Relaxed surfaces of TaNiCo2 (C2/m)

Miller indices refer to the conventional cell with roughly a = 8.9 Å, b = 5.1 Å, c = 6.9 Å, beta = 115.5°. A slab's termination, or an adsorbate's site, needn't be the most stable one. Unless it was free, the lattice is the bulk crystal's, which may come from another functional.

A (001) slab (12 Co, 6 Ni and 6 Ta atoms, net moment 7.1 μB), relaxed in RPBE with the first 8 atoms held:
24
Lattice="5.185 0 0 -2.5105 4.5366 0 0 0 25.4672" pbc="T T F"
Co 1.268 0.781 11.688
Ni 3.861 0.781 11.688
Ta 0.013 3.049 11.688
Co 2.606 3.049 11.688
Co -0.051 1.478 13.783
Ni -1.349 3.852 13.779
Co 1.357 3.865 13.783
Ta 2.514 1.574 13.863
Ni 3.891 0.763 7.449
Co 1.296 0.762 7.474
Co 2.635 3.034 7.474
Ta 0.01 3.051 7.613
Ta -2.501 4.531 9.496
Co 2.586 0.073 9.574
Ni 1.378 2.244 9.601
Co 3.863 2.239 9.574
Co 1.201 0.748 15.936
Ni 3.895 0.761 15.913
Ta 0.03 3.039 15.898
Co 2.601 3.123 15.936
Ta 2.534 1.563 17.909
Co -0.023 1.563 17.993
Ni -1.271 3.806 18.014
Co 1.295 3.8 17.993

A (001) slab with H added as an adsorbate (12 Co, 1 H, 6 Ni and 6 Ta atoms, net moment 6.2 μB), relaxed in RPBE with the first 16 atoms held:
25
Lattice="5.185 0 0 -2.5105 4.5366 0 0 0 25.4672" pbc="T T F"
Co 1.296 0.762 6.224
Ni 3.891 0.763 6.199
Co 2.635 3.034 6.224
Ta 0.01 3.051 6.363
Ta -2.501 4.531 8.246
Co 2.586 0.073 8.324
Co 3.863 2.239 8.324
Ni 1.378 2.244 8.351
Co 1.268 0.781 10.438
Ni 3.861 0.781 10.438
Ta 0.013 3.049 10.438
Co 2.606 3.049 10.438
Co -0.051 1.478 12.533
Ni -1.349 3.852 12.529
Co 1.357 3.865 12.533
Ta 2.514 1.574 12.613
Ta 0.032 3.038 14.641
Co 1.199 0.748 14.68
Ni 3.902 0.757 14.674
Co 2.6 3.125 14.68
Ta 2.512 1.576 16.641
Co -0.065 1.579 16.738
Ni -1.304 3.825 16.738
Co 1.262 3.829 16.738
H 0.941 2.5 17.764

A (001) slab with H added as an adsorbate (12 Co, 1 H, 6 Ni and 6 Ta atoms, net moment 6.1 μB), relaxed in RPBE with the first 16 atoms held:
25
Lattice="5.185 0 0 -2.5105 4.5366 0 0 0 25.4672" pbc="T T F"
Co -0.023 1.563 6.224
Ni -1.271 3.806 6.203
Co 1.295 3.8 6.224
Ta 2.534 1.563 6.308
Co 1.201 0.748 8.281
Ni 3.895 0.761 8.305
Ta 0.03 3.039 8.319
Co 2.601 3.123 8.281
Co -0.051 1.478 10.434
Ta 2.514 1.574 10.354
Ni -1.349 3.852 10.438
Co 1.357 3.865 10.434
Co 1.268 0.781 12.529
Ni 3.861 0.781 12.529
Ta 0.013 3.049 12.529
Co 2.606 3.049 12.529
Co 2.582 0.075 14.633
Ni 1.386 2.239 14.63
Co 3.859 2.241 14.633
Ta -2.501 4.531 14.715
Ta -0.019 3.068 16.591
Co 1.248 0.792 16.739
Ni 3.845 0.79 16.736
Co 2.586 3.061 16.739
H -1.571 3.983 17.746

A (001) slab with H added as an adsorbate (12 Co, 1 H, 6 Ni and 6 Ta atoms, net moment 6.2 μB), relaxed in RPBE with the first 16 atoms held:
25
Lattice="5.185 0 0 -2.5105 4.5366 0 0 0 25.4672" pbc="T T F"
Co 1.296 0.762 6.224
Ni 3.891 0.763 6.199
Co 2.635 3.034 6.224
Ta 0.01 3.051 6.363
Ta -2.501 4.531 8.246
Co 2.586 0.073 8.324
Co 3.863 2.239 8.324
Ni 1.378 2.244 8.351
Co 1.268 0.781 10.438
Ni 3.861 0.781 10.438
Ta 0.013 3.049 10.438
Co 2.606 3.049 10.438
Co -0.051 1.478 12.533
Ni -1.349 3.852 12.529
Co 1.357 3.865 12.533
Ta 2.514 1.574 12.613
Ta 0.032 3.037 14.632
Co 1.201 0.746 14.683
Ni 3.888 0.757 14.663
Co 2.605 3.134 14.696
Co -0.049 1.559 16.712
Ta 2.509 1.561 16.653
Co 1.264 3.79 16.74
Ni -1.308 3.793 16.78
H 0.002 4.264 17.77

A (001) slab with N added as an adsorbate (12 Co, 1 N, 6 Ni and 6 Ta atoms, net moment 6 μB), relaxed in RPBE with the first 16 atoms held:
25
Lattice="5.185 0 0 -2.5105 4.5366 0 0 0 25.4672" pbc="T T F"
Co 1.296 0.762 6.224
Ni 3.891 0.763 6.199
Co 2.635 3.034 6.224
Ta 0.01 3.051 6.363
Ta -2.501 4.531 8.246
Co 2.586 0.073 8.324
Co 3.863 2.239 8.324
Ni 1.378 2.244 8.351
Co 1.268 0.781 10.438
Ni 3.861 0.781 10.438
Ta 0.013 3.049 10.438
Co 2.606 3.049 10.438
Co -0.051 1.478 12.533
Ni -1.349 3.852 12.529
Co 1.357 3.865 12.533
Ta 2.514 1.574 12.613
Ta 0.035 3.036 14.626
Co 1.193 0.745 14.682
Ni 3.886 0.766 14.651
Co 2.6 3.132 14.682
Ta 2.518 1.572 16.717
Ni -1.242 3.789 16.693
Co 0.045 1.518 16.799
Co 1.368 3.762 16.799
N 3.978 0.712 17.787

A (001) slab with N added as an adsorbate (12 Co, 1 N, 6 Ni and 6 Ta atoms, net moment 5.9 μB), relaxed in RPBE with the first 16 atoms held:
25
Lattice="5.185 0 0 -2.5105 4.5366 0 0 0 25.4672" pbc="T T F"
Co -0.023 1.563 6.224
Ni -1.271 3.806 6.203
Co 1.295 3.8 6.224
Ta 2.534 1.563 6.308
Co 1.201 0.748 8.281
Ni 3.895 0.761 8.305
Ta 0.03 3.039 8.319
Co 2.601 3.123 8.281
Co -0.051 1.478 10.434
Ta 2.514 1.574 10.354
Ni -1.349 3.852 10.438
Co 1.357 3.865 10.434
Co 1.268 0.781 12.529
Ni 3.861 0.781 12.529
Ta 0.013 3.049 12.529
Co 2.606 3.049 12.529
Co 2.587 0.086 14.642
Co 3.852 2.231 14.642
Ni 1.368 2.25 14.603
Ta -2.493 4.526 14.707
Ni 3.907 0.754 16.703
Ta -0.012 3.063 16.662
Co 1.365 0.723 16.783
Co 2.702 2.992 16.783
N 1.424 2.217 17.765
